Relaxed structures: amorphous Zn52In29Si19 oxide

A learned potential made each cell by melting and quenching, and DFT then relaxed it at 0 K.

A cell of the glass, with its volume free (In12O56Si8Zn22), relaxed in r2SCAN+rVV10:
98
Lattice="10.6533 0 0 0 10.6533 0 0 0 10.6533" pbc="T T T"
Si 2.455 5.237 0.212
O 3.925 2.086 0.304
In 7.182 5.287 0.338
O 1.045 4.468 0.389
O 6.922 9.17 0.431
O 2.351 6.859 0.543
Zn 4.296 7.558 0.506
O 3.328 9.432 0.693
Zn 8.381 2.205 0.831
O 9.352 5.906 0.793
O 9.397 0.592 0.89
In 8.928 9.238 0.919
O 1.374 1.794 0.995
O 6.462 1.87 1.013
O 3.42 4.761 1.434
O 5.77 6.677 1.382
O 0.321 9.24 1.772
Zn 0.448 0.628 2.111
In 2.859 2.689 2.11
O 9.29 3.206 2.21
O 6.963 4.416 2.176
In 0.112 4.692 2.275
Si 3.605 9.709 2.29
In 6.206 8.409 2.452
O 5.153 10.247 2.469
Zn 2.914 6.462 2.754
O 8.299 8.436 2.837
O 3.772 8.201 2.926
O 2.611 0.104 3.025
In 6.009 1.395 3.108
Zn 0.211 7.93 3.079
Si 8.162 3.914 3.156
Zn 5.256 4.552 3.219
O 1.044 6.302 3.205
O 4.51 2.744 3.351
O 1.442 3.483 3.422
O 10.291 0.774 3.83
O 9.092 5.151 3.772
O 7.428 2.777 4.037
Zn 8.891 10.061 4.116
O 3.749 5.486 4.246
O 7.136 0.161 4.459
In 8.082 6.883 4.488
O 6.494 5.364 4.608
O 6.227 8.051 4.664
Zn 2.21 4.47 4.81
O 9.907 8.413 4.782
Zn 2.783 0.126 4.942
Si 10.463 1.536 5.275
O 10.02 3.07 5.485
In 4.977 6.542 5.524
Zn 7.73 1.704 5.633
O 1.738 9.184 5.735
Zn 6.007 9.711 5.694
O 4.521 0.289 5.783
O 1.307 1.228 5.915
Zn 10.19 4.95 5.887
Si 0.376 8.3 5.986
O 9.328 0.646 6.105
O 0.659 6.718 6.146
Zn 7.108 4.506 6.289
O 8.546 5.998 6.368
O 1.687 4.405 6.645
O 3.663 7.315 6.909
O 6.977 2.77 6.97
O 5.895 5.716 7.305
Zn 1.51 2.679 7.408
O 7.108 8.992 7.368
O 10.46 8.976 7.357
Zn 8.832 9.964 7.432
Zn 4.56 0.991 7.561
In 1.581 10.271 7.618
Zn 7.388 7.029 7.663
In 1.755 6.157 7.832
O 2.769 1.342 8.161
Si 3.912 8.146 8.295
O 4.54 9.639 8.333
Zn 7.755 2.371 8.624
O 0.09 2.396 8.669
O 2.291 8.212 8.693
Zn 4.865 5.247 8.836
O 8.301 0.438 8.92
O 10.573 5.821 8.956
O 5.739 1.425 9.146
O 2.938 5.076 9.294
O 4.792 7.252 9.325
In 6.47 9.982 9.274
O 7.98 6.538 9.428
O 1.028 10.468 9.601
Zn 10.094 0.936 9.731
Zn 10.343 3.927 9.694
O 8.425 3.533 10.028
Si 9.539 6.592 9.963
Zn 2.332 1.318 10.079
O 5.683 3.958 10.072
O 10.01 8.143 10.117
Si 5.429 2.373 10.489
In 1.403 8.71 10.649

A cell of the glass, with its volume free (In12O56Si8Zn22), relaxed in r2SCAN+rVV10:
98
Lattice="10.6555 0 0 0 10.6555 0 0 0 10.6555" pbc="T T T"
O 6.744 1.129 0.205
O 1.289 4.847 0.206
Zn 10.286 3.965 0.355
In 7.592 9.833 0.558
O 2.029 2.017 0.726
O 7.206 3.953 0.845
O 9.574 2.323 0.93
Si 1.828 8.418 0.875
O 9.22 5.503 1.151
O 8.646 8.188 1.232
O 1.124 9.859 1.167
Zn 4.657 9.387 1.256
O 4.24 0.701 1.49
O 0.753 7.442 1.65
O 3.947 3.283 1.742
O 3.239 8.271 1.665
Si 3.162 1.858 1.895
Si 7.834 5.085 1.929
O 6.404 5.963 1.885
O 9.005 0.024 1.98
In 1.332 5.554 2.141
Zn 6.021 1.249 2.296
Si 9.132 1.597 2.297
O 6.308 9.81 2.338
In 10.138 9.003 2.368
Zn 4.829 4.801 2.599
O 7.672 2.067 2.816
O 3.209 5.769 2.902
O 2.545 1.524 3.38
O 10.176 1.732 3.546
O 8.304 4.843 3.491
Zn 3.545 7.684 3.653
Si 6.313 9.158 3.83
O 0.639 4.685 3.912
O 7.009 7.715 3.981
O 5.807 4.247 4.248
O 4.705 9.213 4.228
O 5.272 1.402 4.304
Zn 7.472 3.236 4.343
O 0.03 9.513 4.345
Zn 3.667 0.241 4.5
In 1.149 2.724 4.462
O 1.696 7.422 4.458
Zn 6.239 6.093 4.638
Zn 9.696 5.413 4.848
Zn 2.587 5.607 4.842
O 7.316 10.023 4.831
Zn 4.562 3.06 5.096
O 4.319 6.522 5.131
In 9.571 0.473 5.222
Si 0.57 8.218 5.306
O 2.779 3.687 5.425
O 9.853 7.3 5.36
O 8.128 1.999 5.694
Zn 8.105 8.163 5.754
In 6.358 0.824 6.04
O 0.305 1.833 6.204
O 3.184 0.287 6.345
O 6.993 6.732 6.522
O 9.45 4.707 6.684
O 1.117 8.758 6.721
O 9.08 9.807 6.838
O 5.43 2.478 6.87
Zn 5.009 6.671 6.872
Zn 9.293 2.789 7.205
Zn 2.877 4.354 7.241
In 1.83 1.255 7.639
O 4.709 4.837 7.625
O 1.966 5.99 7.678
Zn 3.515 9.603 7.681
O 6.611 10.149 7.713
Zn 8.006 5.694 7.818
Si 5.468 3.49 8.127
O 4.337 7.965 8.112
Si 8.205 10.413 8.104
O 8.404 1.352 8.324
In 0.252 5.102 8.312
O 1.892 3.213 8.461
In 0.106 8.773 8.532
O 6.932 4 8.658
O 0.506 0.133 8.819
O 9.876 6.885 8.799
Zn 6.144 8.342 8.822
O 3.257 0.285 9.146
Zn 3.044 6.813 9.118
O 9.618 3.717 9.17
O 4.752 2.811 9.433
O 7.148 6.74 9.407
O 8.636 9.48 9.353
Zn 4.986 0.753 9.944
O 1.836 8.147 9.924
In 7.979 2.582 10.043
In 2.966 3.675 10.301
O 3.963 5.558 10.308
O 5.689 9.41 10.33
Zn 1.572 0.43 10.378
In 5.978 5.392 10.439
Zn 8.909 6.976 10.47

A cell of the glass, with its volume free (In12O56Si8Zn22), relaxed in r2SCAN+rVV10:
98
Lattice="10.6995 0 0 0 10.6995 0 0 0 10.6995" pbc="T T T"
O 7.914 8.223 0.096
Si 9.447 8.845 0.161
Zn 7.237 6.495 0.346
O 9.194 10.444 0.425
O 0.916 2.864 0.506
Zn 6.212 9.215 0.467
O 3.816 2.057 0.625
In 10.015 4.105 0.73
O 1.185 10.683 0.692
In 4.569 4.192 0.863
O 8.088 4.882 0.867
O 6.33 0.404 0.975
O 10.332 8.035 1.227
In 8.179 1.286 1.485
Zn 2.027 5.776 1.523
O 6.142 3.005 1.778
Zn 2.137 2.814 1.931
O 3.679 10.324 2.088
O 0.238 5.279 2.2
O 5.768 8.224 2.157
In 4.898 1.258 2.365
O 9.212 2.901 2.468
O 3.221 4.271 2.482
Zn 3.848 8.472 2.735
In 1.597 10.462 2.682
In 9.766 6.869 2.76
O 2.604 7.054 2.843
In 7.569 4.192 2.89
O 7.546 6.325 2.977
O 8.235 8.64 3.23
Si 6.819 7.77 3.297
O 8.547 0.502 3.436
O 1.428 1.747 3.392
O -0.001 9.49 3.758
Si 9.122 9.8 4.02
In 10.566 3.103 4.077
Zn 2.988 5.47 4.066
O 4.313 2.149 4.195
O 2.723 9.41 4.325
O 6.83 2.988 4.46
O 9.192 4.647 4.529
O 4.938 4.814 4.583
O 6.057 7.784 4.725
O 10.199 7.021 4.835
Zn 7.445 1.185 4.921
Si 5.291 3.257 4.936
O 1.577 4.102 4.932
O 5.989 10.595 4.968
Zn 2.441 2.408 5.082
In 1.256 8.239 5.203
In 4.051 10.493 5.489
Si 9.346 5.84 5.604
Zn 6.031 6.016 5.596
O 8.716 9.7 5.57
O 10.128 1.861 5.691
O 2.516 6.634 5.718
O 7.897 6.24 6.135
Zn 6.719 9.142 6.086
O 2.712 1.03 6.293
O 5.163 3.013 6.522
Zn 1.718 5.081 6.659
O 7.765 1.437 6.83
O 10.282 5.524 6.961
O 0.771 9.208 7.018
Si 9.324 1.839 7.072
Zn 3.77 7.196 7.088
O 4.535 9.083 7.097
O 5.361 6.078 7.465
Zn 1.491 0.419 7.572
In 9.407 9.362 7.551
Zn 6.113 1.81 7.672
O 9.368 3.259 7.843
O 7.496 8.638 7.768
O 2.755 4.151 7.885
Zn 4.63 4.29 7.982
Zn 7.142 6.788 8.002
O 9.911 0.663 8.075
Si 9.642 4.779 8.319
O 5.289 0.358 8.696
O 2.667 7.17 8.654
Si 4.439 9.652 8.658
O 8.208 5.37 8.825
Zn 1.413 8.505 8.89
O 1.533 1.685 9.024
O 2.871 10.011 8.991
O 5.822 3.128 9.237
O 10.235 8.714 9.417
Zn 1.816 3.723 9.501
O 0.021 4.83 9.496
O 4.998 8.616 9.784
Zn 3.989 6.675 9.892
Zn 7.438 3.824 9.975
In 10.563 1.181 10.184
Zn 5.448 1.505 10.271
Zn 2.666 0.719 10.397
O 8.793 2.408 10.485
O 2.879 5.1 10.628
O 5.532 5.811 10.661

A cell of the glass, with its volume free (In12O55Si8Zn21), relaxed in r2SCAN+rVV10:
96
Lattice="10.6226 0 0 0 10.6226 0 0 0 10.6226" pbc="T T T"
Zn 7.088 1.803 0.215
O 7.27 10.453 0.423
Zn 0.794 5.338 0.475
In 4.186 7.042 0.632
Zn 0.935 8.248 0.812
O 9.838 9.294 1.013
O 7.52 3.475 1.135
O 2.64 5.665 1.076
O 10.049 1.597 1.34
In 3.342 10.118 1.344
O 1.906 2.409 1.38
O 5.807 5.775 1.377
O 8.976 6.579 1.436
Si 0.835 1.459 2.167
In 9.261 3.459 2.23
Zn 7.252 6.782 2.205
O 1.4 10.576 2.193
O 0.359 4.617 2.312
O 3.869 8.253 2.328
In 2.752 4.08 2.443
Zn 5.989 4.157 2.447
Zn 7.392 10.169 2.359
O 4.573 2.81 2.465
O 0.914 7.893 2.729
Zn 10.395 9.511 2.951
O 4.203 0.204 3.066
O 6.706 8.423 3.091
O 6.592 1.211 3.171
In 10.129 6.377 3.236
Si 5.023 1.571 3.457
O 8.265 5.307 3.521
O 0.425 1.926 3.674
O 3.865 5.439 3.676
In 2.645 7.108 3.652
O 8.831 10.283 3.714
Zn 4.973 9.136 3.957
O 8.624 2.906 4.172
O 2.499 3.222 4.377
O 6.212 4.069 4.393
Si 7.801 4.232 4.661
O 1.149 5.992 4.723
Zn 7.956 1.171 4.765
O 9.432 7.551 4.832
In 7.83 8.774 4.912
O 4.665 1.906 5.034
Si 1.172 2.548 4.985
O 3.478 8.32 5.154
In 4.271 4.205 5.314
O 6.178 9.894 5.402
O 0.318 3.701 5.765
O 1.536 1.352 6.031
Si 1.092 5.131 6.096
O 8.119 4.701 6.168
Zn 3.41 1.129 6.31
Zn 9.081 6.359 6.314
O 7.153 1.977 6.519
Si 2.88 8.619 6.629
O 9.125 10.602 6.56
O 2.57 4.776 6.663
O 1.27 9 6.679
Zn 5.875 0.451 6.887
O 7.606 7.568 6.907
O 5.277 4.962 7.049
Zn 0.395 0.094 7.067
O 0.17 5.952 7.187
O 3.68 9.937 7.224
Zn 6.74 3.686 7.285
Zn 8.449 1.339 7.722
Zn 8.327 9.179 7.713
O 4.594 1.762 7.766
O 2.926 7.42 7.752
Zn 3.6 5.267 8.217
In 6.416 6.523 8.2
In 0.805 7.657 8.304
O 6.717 10.154 8.502
O 7.42 4.756 8.921
O 9.798 8.979 8.902
O 0.703 0.775 8.953
Zn 3.479 9.809 9.131
O 3.174 3.447 9.239
Si 4.265 2.214 9.289
O 8.615 1.831 9.506
O 4.831 6.092 9.49
Zn 8.933 3.855 9.574
O 7.222 7.947 9.837
In 1.466 2.436 9.864
O 5.602 2.742 10.024
O 0.098 3.933 9.983
Si 6.526 9.431 9.958
O 3.512 0.97 10.099
O 0.328 6.902 10.125
In 9.778 0.155 10.24
Zn 6.129 4.63 10.439
O 4.988 9.191 10.419
Zn 9.097 7.719 10.535
O 2.478 8.844 10.491

A cell of the glass, with its volume free (In12O56Si8Zn22), relaxed in r2SCAN+rVV10:
98
Lattice="10.651 0 0 0 10.651 0 0 0 10.651" pbc="T T T"
O 5.834 0.288 0.061
O 0.594 2.482 0.121
Zn 4.002 2.5 0.244
O 4.94 5.968 0.226
Zn 7.708 10.329 0.437
In 1.515 4.246 0.576
Si 2.373 10.295 0.582
O 6.437 8.407 0.684
O 2.99 8.788 0.657
O 5.827 3.291 0.769
O 2.205 6.132 1.028
Zn 10.415 1.041 1.111
O 3.335 0.795 1.161
O 8.55 3.608 1.247
In 4.652 7.702 1.404
In 1.092 7.842 1.402
In 9.003 5.645 1.465
O 1.013 10.123 1.577
Zn 4.887 4.643 1.731
O 3.168 3.573 1.764
Zn 7.084 2.562 2.059
O 9.735 7.599 2.066
In 5.177 0.235 2.23
O 7.291 0.629 2.202
O 10.639 4.861 2.728
Zn 2.866 5.66 2.781
O 9.895 1.378 2.924
O 4.76 6.17 2.924
Zn 9.709 3.254 3.03
O 4.636 9.062 3.051
O 7.812 6.359 3.247
Zn 0.753 0.159 3.407
Zn 2.98 2.532 3.371
O 1.967 7.491 3.371
Si 8.861 7.613 3.477
O 4.819 1.795 3.551
O 8.025 8.962 3.692
O 7.97 3.152 4.004
In 8.372 0.402 4.075
O 2.52 4.484 4.25
O 1.996 1.237 4.32
Zn 6.116 6.307 4.292
In 0.762 5.91 4.4
O 9.887 7.297 4.711
In 3.452 8.263 4.685
O 5.843 4.47 5.038
O 10.329 10.277 4.96
O 6.654 0.192 5.237
Zn 6.667 8.948 5.196
Zn 4.784 0.83 5.295
Si 7.329 3.877 5.309
Zn 3.97 4.095 5.405
O 5.304 7.617 5.611
O 3.484 9.964 5.907
O 8.137 5.092 6.041
O 2.017 6.981 5.974
In 1.549 0.194 6.07
Zn 9.94 8.703 6.123
O 0.595 4.83 6.276
O 4.15 2.387 6.446
O 7.268 2.671 6.459
O 8.051 8.385 6.543
Si 1.802 5.721 6.957
O 3.15 4.812 7.14
Zn 9.617 4.617 7.238
Zn 7.639 6.62 7.317
O 8.79 0.616 7.509
O 1.065 1.637 7.518
O 0.584 9.429 7.463
Zn 5.503 3.13 7.575
Zn 4.94 8.44 7.553
Si 8.026 2.006 7.763
Zn 7.706 9.634 7.945
In 2.709 2.685 8.035
O 5.761 10.145 8.102
O 9.458 6.371 8.177
O 8.997 3.161 8.376
O 5.79 4.718 8.449
O 3.48 7.651 8.447
O 1.341 5.98 8.504
O 6.728 1.81 8.747
O 6.389 7.396 8.654
In 10.587 0.356 8.792
Zn 1.882 8.604 8.761
O 4.19 1.537 9.106
In 3.99 5.737 9.055
Si 5.555 0.677 9.186
Si 10.609 6.433 9.305
O 2.989 3.898 9.688
O 8.25 8.923 9.705
O 1.787 10.447 9.728
O 0.388 7.839 9.993
Si 7.18 7.719 10.066
Zn 6.526 4.743 10.219
O 9.197 0.813 10.301
Zn 9.42 3.016 10.275
O 10.376 5.257 10.428
O 7.776 6.248 10.536

A cell of the glass, with its volume free (In12O56Si8Zn22), relaxed in r2SCAN+rVV10:
98
Lattice="10.7044 0 0 0 10.7044 0 0 0 10.7044" pbc="T T T"
O 6.889 7.119 0.001
In 8.669 8.553 0.05
Zn 5.793 3.775 0.142
O 10.347 1.794 0.3
O 3.435 7.472 0.254
Zn 0.668 0.057 0.532
O 4.578 2.277 0.778
Zn 8.597 3.092 0.81
O 10.093 4.533 0.931
Zn 6.304 10.011 0.941
Zn 5.107 6.801 1.055
Zn 3.087 3.647 1.359
Zn 7.875 5.902 1.541
O 7.085 4.213 1.586
O 4.412 5.043 1.565
Zn 0.342 2.892 1.745
O 9.287 7.115 1.746
In 3.297 9.382 1.651
O 8.214 9.618 1.745
O 6.523 0.951 2.068
O 5.291 8.705 2.086
Si 5.058 1.576 2.222
O 1.374 9.892 2.153
Zn 10.601 5.69 2.414
O 3.9 0.513 2.689
Zn 8.43 0.594 2.657
O 1.921 2.971 2.724
O 9.212 2.355 2.778
O 6.392 6.635 2.868
In 5.65 4.676 3.246
In 8.976 8.424 3.341
O 4.869 2.727 3.367
O 1.134 6.712 3.368
Si 5.784 8.034 3.547
O 9.858 4.626 3.989
Zn 0.869 10.018 4.026
In 2.926 1.87 4.135
Si 8.941 3.288 4.092
O 9.483 10.38 4.146
O 7.368 3.644 4.315
O 7.093 8.686 4.251
O 4.458 8.044 4.401
Si 0.824 7.259 4.848
O 9.895 7.558 4.998
O 1.715 0.586 5.226
O 5.534 5.456 5.216
O 1.696 8.59 5.164
Zn 7.729 10.276 5.314
O 6.283 0.772 5.424
O 9.412 2.656 5.547
Zn 6.055 2.635 5.593
Zn 7.356 5.164 5.67
Zn 0.214 1.557 5.88
O 4.031 2.541 5.852
O 1.529 3.232 5.917
Zn 3.531 8.475 5.944
In 10.622 4.538 6.107
O 1.149 6.196 6.063
O 8.876 5.488 6.697
Si 2.889 3.147 6.839
Zn 5.342 0.345 6.96
O 7.96 9.424 7.006
O 6.564 3.8 7.1
In 8.819 7.562 7.096
In 5.125 5.471 7.283
O 3.862 9.911 7.304
O 3.224 4.598 7.462
O 3.891 7.211 7.561
O 10.561 8.755 7.588
Zn 2.179 6.275 7.673
Zn 9.375 10.483 7.733
In 1.97 0.004 7.798
O 0.168 0.983 7.754
O 2.677 2.1 8.048
O 6.817 6.796 7.969
O 8.148 1.343 8.09
In 8.32 3.454 8.135
O 10.404 3.903 8.351
O 5.551 1.095 8.746
O 1.925 8.909 8.872
Si 0.381 8.213 9.069
In 3.954 8.588 9.148
Si 7.094 1.041 9.308
O 1.064 6.615 9.258
O 9.461 7.303 9.251
In 0.957 2.519 9.414
Si 6.897 6.068 9.418
O 5.483 5.219 9.525
O 8.107 4.992 9.613
Zn 10.135 5.401 9.804
Zn 3.969 1.108 9.949
O 7.415 10.301 9.995
O 2.066 0.775 10.054
O 7.276 2.41 10.214
O 10.6 9.22 10.319
O 2.048 4.076 10.485
Zn 2.469 5.894 10.561
O 4.478 9.975 10.633
